Relaxed structures from a DFT study of the etch step (*Si)SiF3 + *Si-F → *Si + *Si + SiF4(g) (SiF4 leaving, with a neighbour's F; once the site has reacted with 2 F2) on Si(111), with one F on each top Si atom

They can include metastable forms and reference structures, such as a clean host or a free molecule. Learned potentials proposed many of the starting structures, and made any amorphous part.

A slab (F13H9Si54), relaxed in r2SCAN+rVV10 with the first 27 atoms held:
76
Lattice="11.531 0 0 -5.7655 9.9861 0 0 0 27.5" pbc="T T F"
H 1.922 1.11 6
H 5.765 1.11 6
H 9.609 1.11 6
H 0 4.438 6
H 3.844 4.438 6
H 7.687 4.438 6
H -1.922 7.767 6
H 1.922 7.767 6
H 5.766 7.767 6
Si 1.922 1.11 7.495
Si 5.765 1.11 7.495
Si 9.609 1.11 7.495
Si 0 4.438 7.495
Si 3.844 4.438 7.495
Si 7.687 4.438 7.495
Si -1.922 7.767 7.495
Si 1.922 7.767 7.495
Si 5.766 7.767 7.495
Si 0 0 8.28
Si 3.844 0 8.28
Si 7.687 0 8.28
Si -1.922 3.329 8.28
Si 1.922 3.329 8.28
Si 5.766 3.329 8.28
Si -3.844 6.657 8.28
Si 0 6.657 8.28
Si 3.844 6.657 8.28
Si 0.014 0.013 10.627
Si 9.613 3.312 10.62
Si -0.067 6.69 10.575
Si 3.838 6.658 10.635
Si 7.663 6.662 10.613
Si 1.94 9.974 10.628
Si 3.87 0.061 10.659
Si 1.951 3.337 10.652
Si 5.766 3.325 10.658
Si 1.837 5.603 11.303
Si 0.015 2.232 11.418
Si 7.695 2.204 11.417
Si -1.953 5.538 11.358
Si -3.814 8.888 11.364
Si 0.011 8.872 11.403
Si 3.87 8.871 11.416
Si 5.763 5.545 11.452
Si 3.874 2.26 11.598
F 2.653 4.113 13.649
Si 1.69 5.434 13.618
Si -2.057 5.49 13.685
Si 0.137 8.612 13.736
Si -3.726 8.892 13.691
Si 7.692 2.105 13.767
Si 0.013 2.184 13.773
Si 5.894 5.652 13.824
Si 3.924 8.8 13.77
Si 3.983 2.021 14.056
Si 9.64 1.037 14.528
Si -0.193 4.407 14.521
F 4.471 5.287 14.514
Si 2.096 7.536 14.534
Si -1.883 7.68 14.485
Si 5.935 7.854 14.527
Si 5.909 0.796 14.561
Si 1.918 1.04 14.556
Si 7.656 4.316 14.561
F 1.67 0.882 16.132
F 9.631 1.055 16.128
Si 4.035 3.232 16.088
F 7.951 4.362 16.131
F -0.203 4.473 16.118
F 2.065 7.567 16.131
F -1.907 7.694 16.085
F 5.922 7.89 16.129
F 6.097 0.753 16.155
F 2.83 4.234 16.305
F 5.383 3.944 16.501
F 3.843 2.092 17.157

A slab (F9H9Si53), relaxed in r2SCAN+rVV10 with the first 27 atoms held:
71
Lattice="11.531 0 0 -5.7655 9.9861 0 0 0 27.5" pbc="T T F"
H 1.922 1.11 6
H 5.766 1.11 6
H 9.609 1.11 6
H 0 4.438 6
H 3.844 4.438 6
H 7.687 4.438 6
H -1.922 7.767 6
H 1.922 7.767 6
H 5.766 7.767 6
Si 1.922 1.11 7.495
Si 5.766 1.11 7.495
Si 9.609 1.11 7.495
Si 0 4.438 7.495
Si 3.844 4.438 7.495
Si 7.687 4.438 7.495
Si -1.922 7.767 7.495
Si 1.922 7.767 7.495
Si 5.766 7.767 7.495
Si 0 0 8.28
Si 3.844 0 8.28
Si 7.687 0 8.28
Si -1.922 3.329 8.28
Si 1.922 3.329 8.28
Si 5.766 3.329 8.28
Si -3.844 6.658 8.28
Si 0 6.658 8.28
Si 3.844 6.658 8.28
Si -0.001 0.001 10.634
Si 3.831 0.012 10.633
Si -1.91 3.328 10.624
Si 1.94 3.339 10.636
Si 5.795 3.312 10.592
Si 3.844 6.637 10.636
Si 0.007 6.653 10.644
Si 7.671 6.663 10.633
Si 1.929 9.976 10.624
Si 0.016 2.227 11.414
Si 3.882 2.245 11.409
Si 7.711 2.205 11.408
Si 5.762 5.502 11.409
Si -1.938 5.553 11.393
Si -3.85 8.88 11.441
Si -0.013 8.888 11.393
Si 3.845 8.859 11.414
Si 1.929 5.544 11.485
Si 4.054 2.575 13.725
Si 5.563 5.188 13.724
Si -2.07 5.603 13.731
Si -0.121 8.978 13.731
Si 7.791 2.159 13.764
Si 0.034 2.269 13.769
Si 3.817 8.822 13.769
Si -3.93 8.927 13.8
Si 1.693 5.68 13.86
Si 9.713 1.05 14.533
Si 5.784 1.209 14.493
Si 2.063 1.324 14.492
Si 7.61 4.372 14.494
Si -0.194 4.477 14.534
Si 5.651 7.538 14.491
Si -2.008 7.817 14.516
Si 1.791 7.916 14.534
F 2.853 5.01 14.789
F 9.7 1.057 16.135
F 5.759 1.166 16.096
F 2.091 1.288 16.093
F -0.214 4.444 16.137
F 7.636 4.415 16.096
F 5.696 7.531 16.092
F -1.941 7.778 16.117
F 1.81 7.95 16.137

A slab (F9H9Si53), relaxed in r2SCAN+rVV10 with the first 27 atoms held:
71
Lattice="11.531 0 0 -5.7655 9.9861 0 0 0 27.5" pbc="T T F"
H 1.922 1.11 6
H 5.765 1.11 6
H 9.609 1.11 6
H 0 4.438 6
H 3.844 4.438 6
H 7.687 4.438 6
H -1.922 7.767 6
H 1.922 7.767 6
H 5.766 7.767 6
Si 1.922 1.11 7.495
Si 5.765 1.11 7.495
Si 9.609 1.11 7.495
Si 0 4.438 7.495
Si 3.844 4.438 7.495
Si 7.687 4.438 7.495
Si -1.922 7.767 7.495
Si 1.922 7.767 7.495
Si 5.766 7.767 7.495
Si 0 0 8.28
Si 3.844 0 8.28
Si 7.687 0 8.28
Si -1.922 3.329 8.28
Si 1.922 3.329 8.28
Si 5.766 3.329 8.28
Si -3.844 6.657 8.28
Si 0 6.657 8.28
Si 3.844 6.657 8.28
Si 3.858 0.007 10.632
Si 7.691 0.002 10.634
Si 1.897 3.315 10.595
Si 5.748 3.337 10.637
Si 9.599 3.328 10.625
Si 3.844 6.639 10.636
Si 0.015 6.665 10.631
Si 7.678 6.652 10.644
Si 5.762 9.978 10.625
Si -0.02 2.208 11.41
Si 3.809 2.24 11.41
Si 7.675 2.227 11.415
Si 1.926 5.508 11.41
Si -1.906 5.554 11.393
Si -3.829 8.886 11.394
Si 0.011 8.881 11.441
Si 3.846 8.861 11.413
Si 5.757 5.542 11.488
Si 3.653 2.544 13.728
Si 2.112 5.215 13.727
Si -1.781 5.601 13.732
Si -3.723 8.972 13.734
Si -0.098 2.161 13.766
Si 7.659 2.268 13.771
Si 3.874 8.822 13.768
Si 0.091 8.926 13.8
Si 5.987 5.672 13.865
Si 9.513 1.05 14.535
Si 1.907 1.205 14.498
Si 5.638 1.315 14.498
Si 0.075 4.377 14.495
Si 7.878 4.475 14.537
Si 2.041 7.545 14.498
Si -1.831 7.817 14.517
Si 5.895 7.91 14.536
F 4.827 5.005 14.792
F 9.527 1.056 16.137
F 1.931 1.163 16.101
F 5.611 1.275 16.099
F 0.052 4.422 16.098
F 7.905 4.442 16.14
F 1.997 7.542 16.099
F -1.894 7.779 16.118
F 5.877 7.947 16.139
